Relaxed structures: amorphous SiO2/HfO2 with an oxide layer of 75% La and 25% Ge

Each slab has the added oxide between SiO2 below and HfO2 above. Learned potentials melted, quenched and relaxed it. DFT then relaxed only its middle, for up to 12 steps.

A slab (Ge2Hf24La6O109Si24), relaxed in r2SCAN:
165
Lattice="10.5 0 0 0 10.5 0 0 0 29" pbc="T T F"
O 4.413 2.258 5.017
O 3.94 5.146 5.067
O 2.058 3.404 5.206
O 4.41 7.723 5.321
O 5.436 10.142 5.408
O 2.868 0.084 5.478
O 1.858 6.798 5.476
O 9.622 7.086 5.525
Si 3.628 3.621 5.551
O 0.536 1.276 5.714
O 7.02 7.79 5.683
Si 4.308 0.776 5.766
Si 3.434 6.524 5.803
O 0.703 9.109 5.895
O 10.113 3.799 6.046
Si 5.616 8.594 5.972
Si 0.883 2.815 6.135
O 7.891 5.193 6.156
Si 0.564 7.515 6.153
Si 1.424 10.497 6.214
Si 8.194 6.815 6.276
Si 8.693 3.921 6.82
O 8.135 2.381 6.867
O 3.928 3.719 7.14
O 4.317 1.161 7.357
O 3.536 6.479 7.413
O 5.439 8.671 7.589
O 1.507 2.741 7.651
O 0.491 7.145 7.749
O 1.609 0.13 7.836
O 6.822 0.281 7.885
O 8.406 7.182 7.857
Si 4.563 2.6 8.094
Si 7.302 1.797 8.152
O 6.127 2.892 8.192
O 8.848 4.271 8.38
Si 1.221 1.483 8.638
Si 6.03 9.64 8.739
Si 9.74 7.282 8.796
Si 3.668 6.481 8.989
O 10.19 1.755 9.155
O 5.218 6.465 9.411
O 3.885 2.761 9.549
O 2.995 5.155 9.605
O 6.902 8.512 9.633
O 7.775 1.773 9.691
O 2.962 7.746 9.716
Si 8.805 4.93 9.831
O 9.963 6.025 9.789
O 9.868 8.546 9.847
O 5.073 10.349 9.782
O 1.996 1.213 10.028
O 7.444 5.717 10.232
Si 6.466 7.054 10.21
Si 9.195 2.109 10.388
Si 3.312 3.939 10.586
O 9.052 3.707 10.831
La 3.804 0.846 11.227
Si 2.624 7.758 11.297
O 1.897 3.632 11.374
Si 10.186 8.328 11.47
O 1.063 7.467 11.596
O 4.477 3.83 11.684
O 9.323 1.392 11.788
O 6.176 7.243 11.807
O 3.396 6.508 12.012
O 9.007 7.37 12.043
O 2.993 9.185 11.953
O 10.387 9.548 12.521
Si 1.333 3.676 12.903
La 6.353 4.253 12.919
Ge 7.5 7.599 12.925
O 10.354 4.202 13.239
O 6.276 1.758 13.396
Si 3.432 5.952 13.534
La 8.677 0.512 13.664
O 1.612 2.283 13.713
O 7.478 9.13 13.666
O 2.299 4.759 13.76
O 7.565 6.171 13.918
La 1.892 9.78 13.919
O 3.899 0.588 14.006
O 4.832 5.409 14.04
O 2.904 7.253 14.418
Si 5.267 1.23 14.546
La 9.485 5.404 14.899
O 0.107 0.044 15.327
O 7.601 3.755 15.301
O 4.849 2.564 15.515
O 6.127 0.291 15.598
La 2.234 3.037 15.796
O 0.464 7.601 15.911
Hf 2.542 7.216 16.352
O 0.361 4.351 16.511
O 3.114 5.151 16.465
O 2.613 9.283 16.486
Hf 6.329 3.338 16.631
Hf 10.379 9.289 16.775
O 8.489 9.591 17.091
Hf 6.72 10.386 17.421
O 6.012 5.168 17.474
O 7.351 1.855 17.727
O 1.665 1.402 17.815
O 4.12 7.155 17.821
O 8.686 5.728 17.926
O 4.685 0.596 18.066
O 1.6 6.502 18.063
Hf 2.812 10.287 18.192
Hf 3.614 5.157 18.348
O 4.572 3.356 18.408
Hf 0.079 5.102 18.353
O 0.886 9.228 18.573
O 6.145 8.979 18.682
Ge 7.197 5.402 18.764
O 1.957 4.047 18.949
O 9.977 3.397 19.206
Hf 4.921 1.887 19.597
Hf 8.374 2.199 19.628
Hf 1.208 2.28 19.584
O 7.233 3.829 19.559
Hf 4.911 7.835 19.577
Hf 1.51 7.652 19.72
O 3.218 8.995 19.713
O 6.401 6.382 19.974
O 6.697 1.043 20.106
O 10.094 1.083 20.088
O 3.055 1.233 20.067
O 3.229 6.335 20.11
O 10.482 6.348 20.059
O 1.41 2.305 21.748
O 4.912 2.303 21.745
O 8.412 2.303 21.746
O 1.411 7.555 21.755
O 4.91 7.553 21.75
O 8.416 7.552 21.753
O 1.413 5.029 21.948
O 4.912 5.029 21.946
O 8.415 5.027 21.945
O 1.413 10.278 21.945
O 4.914 10.277 21.942
O 8.417 10.276 21.945
Hf 3.163 0.892 22.23
Hf 6.666 0.89 22.23
Hf 10.165 0.892 22.232
Hf 3.163 6.144 22.238
Hf 6.664 6.141 22.236
Hf 10.163 6.143 22.239
Hf 1.412 3.556 23.334
Hf 4.912 3.553 23.331
Hf 8.413 3.553 23.332
Hf 1.413 8.808 23.338
Hf 4.914 8.806 23.334
Hf 8.415 8.806 23.336
O 3.165 2.261 23.701
O 6.663 2.261 23.699
O 10.16 2.26 23.704
O 3.169 7.512 23.71
O 6.661 7.513 23.705
O 10.161 7.51 23.714
O 3.162 4.702 23.761
O 6.663 4.702 23.759
O 10.163 4.701 23.762
O 3.163 9.954 23.758
O 6.665 9.954 23.757
O 10.166 9.952 23.761

A slab (Ge2Hf24La6O109Si24), relaxed in r2SCAN:
165
Lattice="10.5 0 0 0 10.5 0 0 0 30" pbc="T T F"
O 0.461 9.756 5.494
O 0.655 1.933 5.599
O 9.621 7.134 5.689
O 3.019 0.403 5.926
O 9.746 4.379 5.993
Si 1.363 0.512 6.103
Si 9.87 8.713 6.187
O 8.379 9.39 6.177
Si 10.28 2.947 6.584
Si 9.252 5.818 6.636
O 5.738 10.232 6.606
O 7.651 5.815 7.042
O 3.642 8.702 7.044
Si 4.124 10.233 6.984
O 8.962 2.128 7.122
O 4.944 6.432 7.12
Si 7.14 9.61 7.234
O 2.16 6.698 7.583
O 0.056 8.493 7.64
O 1.25 0.537 7.719
Si 6.43 6.566 7.834
Si 3.674 7.267 7.755
O 0.745 3.134 7.899
O 6.796 8.162 7.897
O 10.139 5.967 7.993
Si 0.728 7.141 8.235
O 7.773 0.113 8.347
O 4.055 0.388 8.477
Si 8.644 1.46 8.573
Si 0.999 1.764 8.756
O 10.062 1.363 9.428
O 6.143 5.999 9.356
O 3.961 7.389 9.35
O 7.626 2.325 9.455
O 2.289 2.038 9.692
Si 3.837 1.333 9.801
O 5.029 2.461 9.924
O 0.684 7.171 9.864
Si 5.095 6.744 10.344
O 8.599 7.608 10.534
Si 6.527 2.579 10.644
O 9.53 5.125 10.749
Si 9.94 6.697 10.803
O 3.667 0.516 11.147
O 7.107 4.024 11.175
O 5.952 7.874 11.169
O 4.398 5.768 11.374
Si 7.505 8.228 11.578
Si 8.614 4.205 11.77
O 7.517 9.794 11.804
O 6.569 1.632 11.934
O 9.445 2.849 12.09
O 10.415 6.96 12.331
La 1.442 2.509 12.357
O 0.63 0.338 12.556
O 3.075 3.919 12.647
La 5.088 10.299 12.736
Si 3.982 5.201 12.841
O 7.908 7.632 13.065
La 8.572 0.885 13.186
O 8.434 5.004 13.169
O 2.292 8.729 13.237
Si 9.476 7.528 13.514
O 5.363 4.882 13.643
Si 1.019 9.673 13.592
O 3.167 6.326 13.657
O 10.01 9.011 13.808
O 4.458 1.489 14.268
Si 3.247 7.817 14.265
O 4.75 8.413 14.25
O 1.334 2.3 14.647
Si 8.76 5.223 14.74
O 6.687 0.202 14.852
O 9.528 6.659 14.863
O 6.701 2.815 15.098
O 1.347 10.227 15.058
Ge 5.97 4.454 15.193
Si 5.696 1.444 15.281
O 9.482 4.002 15.386
O 9.555 1.095 15.455
O 7.321 5.546 15.517
Si 0.675 1.114 15.55
O 2.568 7.831 15.736
La 6.482 8.386 16.222
La 2.917 3.026 16.455
O 4.898 4.468 16.528
O 5.184 1.537 16.793
O 1.514 4.723 16.82
O 1.255 1.295 17.042
La 8.629 2.757 16.994
O 4.902 6.998 17.013
O 4.636 9.517 17.028
Ge 3.462 8.133 17.212
O 2.508 9.199 18.331
O 6.922 9.522 18.391
O 9.88 4.179 18.508
O 6.903 4.265 18.456
Hf 5.052 5.413 18.5
O 3.002 6.817 18.522
Hf 5.1 0.419 18.566
O 3.336 4.239 18.579
Hf 1.348 5.379 18.59
O 6.875 6.814 18.633
O 3.237 1.44 18.723
O 6.926 1.539 18.701
O 9.911 1.56 18.738
O 10.16 6.712 18.716
O 10.117 9.562 18.717
Hf 1.317 0.291 18.92
Hf 8.456 5.549 19.158
Hf 8.445 0.129 19.255
O 4.814 9.306 19.91
O 1.41 3.999 20.138
Hf 6.547 8.14 20.139
Hf 3.279 2.913 20.165
Hf 6.692 2.936 20.224
Hf 10.164 2.93 20.23
Hf 3.043 8.117 20.201
Hf 10.244 8.12 20.216
O 5.046 4.096 20.262
O 4.909 6.815 20.528
O 1.425 9.363 20.521
O 1.365 1.533 20.588
O 5.022 1.545 20.558
O 8.418 4.073 20.575
O 1.437 6.793 20.641
O 8.345 9.216 20.593
O 8.446 6.777 20.712
O 8.421 1.516 20.754
O 3.172 2.681 22.314
O 6.673 2.682 22.314
O 10.175 2.68 22.317
O 3.175 7.931 22.312
O 6.677 7.933 22.311
O 10.177 7.933 22.31
O 3.174 0.154 22.507
O 6.676 0.156 22.508
O 10.174 0.153 22.51
O 3.175 5.405 22.509
O 6.672 5.404 22.509
O 10.171 5.404 22.511
Hf 1.424 1.268 22.798
Hf 4.925 1.269 22.796
Hf 8.426 1.27 22.799
Hf 1.423 6.518 22.794
Hf 4.924 6.52 22.795
Hf 8.422 6.518 22.797
Hf 3.173 3.932 23.899
Hf 6.671 3.932 23.899
Hf 10.173 3.932 23.9
Hf 3.174 9.182 23.896
Hf 6.675 9.183 23.896
Hf 10.174 9.18 23.898
O 1.424 2.636 24.271
O 4.923 2.636 24.269
O 8.425 2.638 24.271
O 1.423 5.078 24.322
O 4.923 5.078 24.323
O 8.42 5.078 24.325
O 1.423 7.887 24.265
O 4.926 7.888 24.266
O 8.424 7.887 24.267
O 1.425 10.328 24.324
O 4.923 10.328 24.321
O 8.423 10.329 24.326

A slab (Ge2Hf24La6O109Si24), relaxed in r2SCAN:
165
Lattice="10.5 0 0 0 10.5 0 0 0 30" pbc="T T F"
O 3.448 8.718 5.446
O 0.634 7.739 5.601
O 6.03 9.548 5.576
O 8.596 8.468 5.935
O 4.009 0.845 6.043
O 7.993 0.663 6.208
Si 2.166 7.961 6.172
Si 4.506 9.771 6.157
O 9.42 3.087 6.326
Si 7.485 9.611 6.349
O 9.349 5.873 6.418
O 2.666 6.396 6.398
O 3.148 3.468 6.51
Si 9.773 7.464 6.49
O 10.472 0.589 6.592
Si 9.185 1.55 6.886
Si 3.411 1.947 7.105
Si 9.834 4.478 7.131
Si 2.521 4.906 7.106
O 0.948 4.583 7.28
O 1.863 9.152 7.287
Si 1.078 0.036 7.648
O 2.069 1.305 7.763
O 4.611 9.432 7.755
O 7.209 9.273 7.912
O 10.144 7.732 8.067
O 4.399 2.02 8.403
O 8.902 1.745 8.486
O 3.348 5.159 8.464
O 9.188 4.302 8.62
Si 5.838 8.989 8.71
O 0.243 10.16 8.988
O 5.655 7.423 9.098
Si 10.125 8.71 9.382
Si 9.139 2.963 9.523
Si 4.085 2.146 9.993
Si 3.444 4.897 10.034
O 8.685 9.012 10.037
O 6.215 9.754 10.107
O 0.012 2.708 10.325
O 2.504 1.941 10.361
O 4.44 3.671 10.368
O 1.937 4.515 10.514
O 0.442 7.989 10.547
O 8.013 3.013 10.673
O 4.11 6.123 10.748
Si 5.421 7.044 10.716
Si 1.447 3.026 10.918
O 4.897 1.22 11.013
Si 7.562 9.631 10.991
O 6.871 6.403 11.204
O 7.968 0.546 11.677
O 4.994 8.138 11.796
Si 7.897 2.159 12.047
Si 0.167 7.774 12.14
O 9.36 6.729 12.315
O 7.546 8.671 12.343
Si 7.747 6.999 12.454
O 1.599 7.101 12.504
Si 5.145 1.499 12.603
O 1.419 2.996 12.567
O 6.457 2.456 12.704
O 10.354 9.086 13.001
O 3.126 4.93 13.105
O 9.017 2.303 13.178
O 3.934 2.391 13.194
O 5.252 0.2 13.486
Si 2.756 3.408 13.464
Si 2.303 6.257 13.654
O 7.11 6.551 13.87
La 5.168 8.503 13.952
La 8.981 10.421 14.188
O 1.117 5.7 14.608
O 3.364 6.998 14.62
La 10.317 3.766 14.698
O 2.29 3.209 14.994
O 7.218 9.204 15.171
O 10.081 1.596 15.817
O 2.217 9.961 15.931
O 8.226 3.743 16.11
La 6.777 5.638 16.126
O 7.609 0.834 16.268
La 2.991 1.492 16.434
La 2.491 5.705 16.617
Ge 8.629 2.14 16.702
Ge 6.556 9.794 16.707
O 4.979 4.449 16.764
O 5.062 0.307 16.917
O 0.533 4.247 16.897
O 5.955 7.997 17.002
O 0.703 7.94 17.06
Si 2.011 8.907 17.117
O 3.218 7.898 17.481
O 9.191 2.266 18.407
O 3.926 2.343 18.505
O 9.235 5.918 18.537
O 1.756 9.885 18.49
O 6.976 9.95 18.48
O 6.508 5.777 18.579
O 1.26 2.294 18.661
O 6.515 2.471 18.693
O 3.946 5.802 18.683
Hf 5.17 4.101 18.818
Hf 0.023 4.189 18.797
O 1.294 5.864 18.789
Hf 5.051 7.537 18.786
O 9.572 9.403 18.77
Hf 10.422 7.516 18.944
Hf 5.257 0.757 19.025
Hf 0.018 0.658 19.102
O 4.474 9.425 19.149
Hf 7.814 5.884 20.137
Hf 2.588 2.416 20.218
Hf 7.812 2.446 20.228
O 8.966 4.106 20.245
Hf 7.945 9.417 20.187
Hf 2.646 5.85 20.278
Hf 2.798 9.406 20.294
O 3.752 4.076 20.395
O 8.94 7.612 20.421
O 6.446 7.721 20.428
O 9.024 0.743 20.461
O 3.746 0.775 20.514
O 3.693 7.56 20.503
O 1.184 4.107 20.62
O 6.442 4.185 20.645
O 1.181 7.798 20.551
O 1.205 0.616 20.697
O 6.491 0.666 20.682
O 2.321 2.43 22.318
O 7.571 2.42 22.319
O 2.324 5.918 22.313
O 7.573 5.922 22.316
O 2.323 9.421 22.317
O 7.574 9.416 22.319
O 5.046 2.419 22.512
O 10.294 2.424 22.51
O 5.048 5.919 22.509
O 10.297 5.922 22.506
O 5.048 9.418 22.509
O 10.299 9.424 22.512
Hf 0.912 0.675 22.802
Hf 6.162 0.668 22.803
Hf 0.915 4.173 22.8
Hf 6.163 4.17 22.802
Hf 0.915 7.67 22.797
Hf 6.166 7.668 22.802
Hf 3.578 2.421 23.901
Hf 8.828 2.421 23.902
Hf 3.579 5.918 23.898
Hf 8.831 5.919 23.9
Hf 3.579 9.418 23.9
Hf 8.829 9.419 23.901
O 2.285 0.676 24.271
O 4.725 0.667 24.325
O 7.535 0.67 24.272
O 9.976 0.672 24.327
O 2.286 4.176 24.275
O 4.728 4.169 24.326
O 7.537 4.173 24.272
O 9.979 4.171 24.325
O 2.287 7.67 24.269
O 4.728 7.668 24.326
O 7.538 7.671 24.276
O 9.979 7.669 24.322

A slab (Ge2Hf24La6O109Si24), relaxed in r2SCAN:
165
Lattice="10.5 0 0 0 10.5 0 0 0 29" pbc="T T F"
O 6.463 9.793 5.097
O 0.962 0.732 5.151
O 8.982 10.395 5.158
O 8.366 7.775 5.335
O 3.79 0.089 5.379
O 9.45 2.54 5.399
O 7.145 3.904 5.478
O 9.337 5.275 5.708
Si 7.912 9.303 5.676
Si 9.97 1.032 5.758
O 4.889 5.607 5.781
O 4.597 8.189 5.826
Si 5.062 9.721 5.935
Si 2.286 0.317 6.015
O 4.737 3.018 6.021
Si 8.681 3.822 6.046
Si 5.747 4.28 6.213
Si 9.066 6.73 6.39
Si 4.341 6.861 6.686
O 0.046 7.358 6.72
O 1.889 9.407 6.727
O 2.49 1.681 6.888
O 2.732 6.909 7.032
Si 3.699 2.698 7.211
Si 1.471 7.931 7.284
O 7.829 9.237 7.31
O 9.979 0.842 7.374
O 5.452 10.163 7.474
O 8.011 6.479 7.65
O 8.748 3.639 7.666
O 3.157 4.156 7.751
O 6.177 4.528 7.764
O 5.326 6.929 7.996
O 4.516 2.015 8.43
O 0.675 4.201 8.39
Si 6.609 5.971 8.37
Si 6.807 9.943 8.365
Si 9.786 3.538 8.894
O 1.112 7.895 8.866
Si 10.178 0.564 8.986
Si 2.181 4.369 9.019
O 6.827 0.955 9.06
O 1.145 0.113 9.505
Si 5.742 2.079 9.549
O 9.909 2.059 9.538
O 9.176 9.951 9.611
O 6.815 8.989 9.666
O 2.562 5.749 9.755
O 6.644 5.974 9.939
O 2.423 3.105 10.018
O 6.756 3.283 10.045
O 9.191 4.337 10.178
Ge 1.818 7.251 10.334
Si 8.141 9.191 10.636
O 2.67 8.755 10.794
O 4.802 2.02 10.911
O 8.472 7.593 11.008
Si 1.736 10.101 10.951
Si 7.947 3.741 11.059
Si 3.215 2.309 11.171
Si 7.226 6.581 11.29
O 2.594 0.868 11.511
O 0.926 6.726 11.705
O 7.739 5.17 11.996
O 7.867 9.975 11.98
O 0.596 9.783 12.051
O 8.159 2.74 12.263
O 6.167 7.263 12.251
O 2.994 3.227 12.51
O 4.208 5.689 12.722
La 10.063 5.831 13.231
Si 3.438 4.48 13.491
Si 5.21 6.769 13.582
O 9.506 7.893 13.833
Hf 0.537 9.194 13.948
La 6.798 3.399 14.022
O 5.108 8.444 13.987
La 7.482 9.359 14.079
O 2.069 4.893 14.317
O 2.394 10.118 14.297
O 6.344 5.908 14.398
O 4.424 3.673 14.508
O 8.883 4.599 14.91
O 4.045 6.62 15.006
O 9.879 10.412 14.988
La 3.156 1.671 15.108
O 1.623 7.779 15.09
O 6.676 1.046 15.177
Hf 3.572 8.77 15.248
Hf 2.281 6.069 16.007
O 4.364 10.418 16.102
O 7.231 8.182 16.243
O 6.886 3.852 16.358
Si 8.492 4.12 16.392
O 1.528 1.43 16.603
La 5.783 6.125 16.645
Hf 10.105 0.992 16.683
O 9.283 2.748 16.682
O 0.655 5.318 16.823
Hf 6.027 0.731 17.012
O 3.58 7.945 17.14
O 4.511 2.183 17.409
O 3.518 5.211 17.435
O 8.144 0.333 17.605
O 8.655 5.131 17.698
O 9.795 8.568 17.807
Hf 7.756 8.72 17.983
O 5.821 9.542 18.211
O 10.449 1.364 18.652
Ge 5.335 3.071 18.683
Hf 0.086 5.102 18.673
O 6.642 1.927 18.832
O 5.999 4.664 18.775
O 6.947 7.084 18.816
O 1.918 9.42 18.872
Hf 3.942 8.772 18.973
La 2.265 1.48 19.099
O 1.513 3.883 19.201
O 1.411 6.587 19.188
Hf 8.619 1.476 19.404
Hf 3.034 5.271 19.367
Hf 0.308 8.469 19.417
Hf 7.7 5.43 19.526
O 9.072 3.547 19.81
O 4.017 0.015 19.919
O 4.038 3.362 19.851
O 9.446 6.608 19.865
O 4.1 6.941 19.878
O 9.319 10.116 19.991
O 7.996 1.61 21.547
O 7.996 5.106 21.547
O 7.998 8.604 21.544
O 2.743 1.604 21.561
O 2.744 5.093 21.567
O 2.746 8.592 21.56
O 5.266 1.606 21.744
O 5.268 5.104 21.75
O 5.27 8.602 21.74
O 0.021 1.606 21.756
O 0.021 5.104 21.759
O 0.024 8.606 21.751
Hf 4.149 3.354 22.046
Hf 9.405 3.356 22.038
Hf 4.151 6.852 22.045
Hf 9.407 6.856 22.035
Hf 4.153 10.352 22.038
Hf 9.408 10.356 22.035
Hf 1.489 1.602 23.147
Hf 6.737 1.606 23.129
Hf 6.74 5.106 23.132
Hf 1.488 8.601 23.145
Hf 6.739 8.605 23.127
Hf 1.487 5.101 23.151
O 2.78 3.346 23.525
O 8.027 3.359 23.504
O 2.779 6.85 23.52
O 8.028 6.86 23.498
O 2.78 10.347 23.508
O 8.027 10.356 23.496
O 0.336 3.353 23.576
O 5.588 3.356 23.566
O 0.336 6.856 23.572
O 5.589 6.859 23.566
O 0.337 10.354 23.573
O 5.588 10.356 23.559

A slab (Ge2Hf24La6O109Si24), relaxed in r2SCAN:
165
Lattice="10.5 0 0 0 10.5 0 0 0 30" pbc="T T F"
O 3.967 4.629 5.414
O 3.258 1.998 5.65
O 1.226 3.705 5.706
O 4.621 7.228 5.747
Si 2.859 3.557 6.009
O 6.643 5.344 6.077
Si 5.016 5.669 6.161
O 6.356 9.007 6.412
O 9.648 1.973 6.478
O 9.304 4.615 6.457
O 8.404 7.239 6.515
O 3.869 9.921 6.466
O 8.76 9.915 6.639
Si 10.417 3.417 6.688
Si 4.815 8.59 6.681
Si 8.084 5.656 6.842
Si 3.644 0.997 6.896
Si 7.81 8.662 7.044
Si 8.967 0.831 7.426
O 5.014 1.647 7.485
O 2.965 3.715 7.621
O 4.716 5.544 7.739
O 2.458 1.23 8.038
O 7.546 1.38 7.985
O 0.539 3.223 8.207
O 4.599 8.04 8.211
O 2.336 6.853 8.395
O 8.011 5.58 8.471
Si 6.07 1.26 8.632
Si 2.073 2.758 8.573
Si 3.93 6.607 8.637
O 9.85 0.458 8.721
O 7.625 8.585 8.677
O 5.637 10.237 9
O 10.43 6.488 9.195
O 0.984 8.976 9.286
Si 1.236 7.384 9.451
Si 9.051 5.798 9.733
Si 6.7 9.363 9.816
O 6.072 2.205 9.943
Si 0.06 10.124 9.875
O 2.314 2.817 10.153
O 4.11 6.263 10.234
O 9.359 4.42 10.527
O 7.226 0.074 10.832
O 0.968 0.577 10.751
O 8.484 6.859 10.833
O 6.048 8.283 10.826
O 9.524 9.315 10.79
O 1.771 7.081 10.966
Si 6.827 1.612 11.274
Si 1.669 1.887 11.341
O 8.246 2.312 11.596
Si 3.197 6.516 11.564
Si 9.083 8.088 11.701
Si 9.434 3.415 11.82
O 0.433 2.747 11.958
O 2.901 1.236 12.198
O 2.782 5.116 12.377
Si 6.292 8.395 12.423
O 5.761 1.852 12.49
O 7.896 8.725 12.625
O 3.604 7.457 12.794
O 10.11 7.63 12.815
O 9.192 4.155 13.214
O 6.336 6.934 13.163
O 5.537 9.501 13.242
Ge 4.2 1.677 13.302
Si 3.37 4.584 13.819
O 4.979 4.808 13.825
O 3.244 3.005 13.981
La 1.407 7.156 14.042
Si 5.887 5.986 14.375
O 4.622 0.969 14.835
O 2.203 9.34 14.81
La 8.597 7.781 14.874
O 2.607 5.29 15.06
O 7.254 5.413 15.061
O 10.109 6.061 15.146
La 4.433 9.105 15.137
Hf 9.117 4.366 15.186
O 0.375 0.729 15.598
O 8.191 2.492 15.556
O 5.329 6.822 15.656
O 10.476 8.633 15.715
Si 1.059 9.802 15.866
O 0.134 3.457 16.225
La 6.16 1.76 16.542
Hf 9.61 1.716 16.709
O 7.896 7.404 16.96
O 8.144 0.423 17.139
La 2.04 4.273 17.226
O 5.119 4.253 17.192
O 8.303 4.604 17.238
Hf 6.628 5.849 17.189
O 5.266 9.892 17.218
O 1.678 9.846 17.368
La 8.134 9.135 18.546
O 9.894 2.372 18.72
O 3.237 2.563 18.652
O 6.062 7.386 18.703
O 6.446 2.391 18.815
O 3.125 7.85 18.806
O 10.271 8.256 18.989
Hf 4.81 9.085 18.961
O 6.734 4.955 19.098
O 3.076 5.118 19.1
O 10.458 5.298 19.137
Hf 4.856 3.884 19.201
Hf 8.793 4.172 19.157
Hf 1.551 9.166 19.197
O 3.35 10.261 19.778
O 6.252 10.122 19.862
O 0.952 0.389 20.107
O 8.713 0.423 20.243
Hf 2.829 1.591 20.333
Hf 6.876 1.363 20.441
Hf 3.302 6.584 20.424
Hf 10.005 6.813 20.399
Ge 10.09 1.576 20.457
Hf 6.614 6.475 20.495
O 8.453 5.485 20.689
O 4.774 2.463 20.844
O 4.916 5.315 20.762
O 8.244 7.93 20.809
O 1.128 2.679 20.896
O 8.502 2.797 20.861
O 1.441 7.657 20.857
O 4.84 7.905 20.892
O 3.087 1.495 22.538
O 6.584 1.497 22.536
O 10.083 1.494 22.533
O 3.087 6.745 22.536
O 6.58 6.745 22.538
O 10.085 6.744 22.534
O 3.088 4.022 22.729
O 6.582 4.023 22.73
O 10.087 4.02 22.729
O 3.088 9.271 22.73
O 6.583 9.273 22.728
O 10.085 9.272 22.729
Hf 1.337 2.906 23.016
Hf 4.835 2.904 23.02
Hf 8.334 2.906 23.018
Hf 1.335 8.157 23.015
Hf 4.836 8.155 23.019
Hf 8.334 8.157 23.018
Hf 3.088 0.241 24.12
Hf 6.586 0.242 24.12
Hf 10.086 0.244 24.118
Hf 3.087 5.491 24.12
Hf 6.584 5.491 24.122
Hf 10.087 5.492 24.117
O 1.332 1.537 24.49
O 4.839 1.535 24.496
O 8.338 1.536 24.493
O 1.338 4.343 24.544
O 8.335 4.342 24.544
O 1.333 6.785 24.487
O 4.835 6.784 24.494
O 8.337 6.783 24.488
O 1.338 9.596 24.542
O 4.836 9.592 24.547
O 8.335 9.594 24.544
O 4.834 4.341 24.551

A slab (Ge2Hf24La6O109Si24), relaxed in r2SCAN:
165
Lattice="10.5 0 0 0 10.5 0 0 0 30" pbc="T T F"
O 2.502 4.258 5.327
O 5.231 5.897 5.549
O 10.445 3.09 5.745
Si 3.899 4.96 5.976
O 7.493 2.953 6.17
O 7.966 6.501 6.205
Si 1.437 3.488 6.34
O 4.702 3.563 6.304
Si 9.06 3.06 6.685
Si 6.396 6.218 6.693
O 0.376 6.528 6.718
O 3.147 6.063 6.949
O 2.119 2.193 7.004
Si 6.14 3.351 7.053
Si 9.309 6.097 7.088
O 9.16 4.525 7.33
O 5.918 7.503 7.548
O 6.425 4.864 7.63
Si 1.668 5.991 7.639
O 9.197 1.808 7.719
O 1.319 4.409 7.699
O 5.834 2.175 8.122
O 5.696 10.062 8.287
O 3.481 0.656 8.368
O 9.209 6.753 8.536
Si 2.323 1.757 8.556
Si 6.169 8.598 8.708
Si 5.029 0.92 8.787
O 7.749 8.847 8.899
O 0.892 1.212 9.078
O 1.892 6.64 9.119
Si 9.854 1.72 9.201
O 2.976 2.877 9.472
Si 8.896 7.953 9.598
O 9.618 3.224 9.79
O 10.15 8.866 10.127
O 5.582 8.263 10.165
O 9.19 0.713 10.275
O 5.114 1.092 10.391
O 7.044 2.811 10.538
Si 2.28 6.267 10.652
Si 8.455 3.45 10.882
O 3.764 6.727 10.895
Si 3.078 3.336 11.008
O 2.221 4.686 10.96
O 8.347 7.439 11.028
Si 9.988 10.107 11.196
Si 5.715 2.273 11.322
O 8.284 4.96 11.302
O 4.637 3.5 11.375
Si 5.017 7.531 11.502
O 0.93 0.167 11.704
O 1.309 6.796 11.892
O 2.421 2.269 12.017
Si 7.733 6.312 11.984
O 6.13 6.418 11.978
O 9.072 2.678 12.194
O 9.192 9.83 12.588
O 4.588 8.433 12.744
Si 1.668 1.088 12.826
O 6.064 1.733 12.772
O 0.547 4.51 13.019
Si 1.421 5.871 13.248
Si 10.094 3.267 13.287
O 8.32 6.392 13.493
O 2.97 5.474 13.583
O 0.51 1.96 13.712
O 2.517 0.237 13.854
La 7.793 1.078 13.951
La 9.6 8.26 14.323
O 0.789 6.647 14.526
O 9.17 3.539 14.569
O 6.724 9.542 14.556
La 4.221 9.458 14.712
Ge 3.69 5.784 15.161
O 5.307 5.33 15.458
La 7.602 5.287 15.592
O 3.219 7.399 15.728
O 6.821 2.023 15.78
O 7.85 7.571 15.909
Si 7.324 9.113 16.011
O 8.723 9.993 16.129
La 0.497 3.252 16.153
O 2.486 4.976 16.257
O 2.665 2.278 16.39
O 0.204 8.386 16.692
Hf 1.39 6.808 16.791
O 0.539 0.819 16.855
O 10.382 5.437 17.044
O 2.998 10.038 16.984
Si 2.171 0.916 17.072
O 6.218 9.447 17.092
O 8.659 3.53 17.172
Ge 7.289 2.375 17.38
Hf 9.983 9.847 17.922
O 5.901 3.286 18.122
La 3.357 3.964 18.229
O 7.855 1.025 18.404
O 2.301 1.207 18.685
O 0.975 3.446 18.718
O 1.912 6.474 18.689
O 8.017 5.908 18.758
O 4.875 0.593 18.909
Hf 9.786 4.635 18.861
O 8.421 8.848 18.892
O 4.826 8.533 19.041
O 1.211 9.096 19.055
Hf 6.514 9.818 19.076
Hf 3.199 9.798 19.188
O 4.735 5.548 19.335
O 8.287 3.449 19.582
Hf 6.594 4.638 19.58
O 10.182 0.751 19.748
O 10.135 6.062 20.23
Hf 1.167 7.488 20.338
Hf 8.536 1.699 20.445
Hf 1.35 1.97 20.363
Hf 8.37 7.297 20.363
Hf 4.963 7.177 20.492
Hf 4.84 1.673 20.596
O 6.731 0.679 20.69
O 3.177 3.092 20.651
O 6.612 8.517 20.82
O 3.119 0.46 20.863
O 6.699 6.083 20.949
O 3.075 8.149 20.859
O 10.205 3.03 21.008
O 6.209 3.243 20.978
O 10.003 8.441 21.007
O 1.333 1.986 22.585
O 4.831 1.986 22.586
O 8.333 1.989 22.584
O 1.335 7.237 22.587
O 4.832 7.237 22.588
O 8.336 7.238 22.587
O 1.339 4.514 22.782
O 4.838 4.513 22.782
O 8.338 4.515 22.779
O 1.337 9.762 22.781
O 4.837 9.762 22.782
O 8.337 9.764 22.779
Hf 3.087 3.398 23.071
Hf 6.588 3.4 23.069
Hf 10.088 3.4 23.069
Hf 3.087 8.649 23.073
Hf 10.087 8.65 23.072
Hf 6.587 8.65 23.071
Hf 1.337 0.735 24.169
Hf 4.838 0.736 24.17
Hf 8.338 0.736 24.168
Hf 1.339 5.985 24.172
Hf 4.839 5.983 24.172
Hf 8.339 5.984 24.171
O 3.084 2.028 24.544
O 6.585 2.03 24.54
O 10.085 2.03 24.541
O 3.084 7.278 24.547
O 6.585 7.279 24.543
O 10.087 7.279 24.545
O 3.09 4.837 24.596
O 6.59 4.838 24.595
O 10.089 4.838 24.595
O 3.088 10.087 24.596
O 6.589 10.088 24.594
O 10.087 10.088 24.595
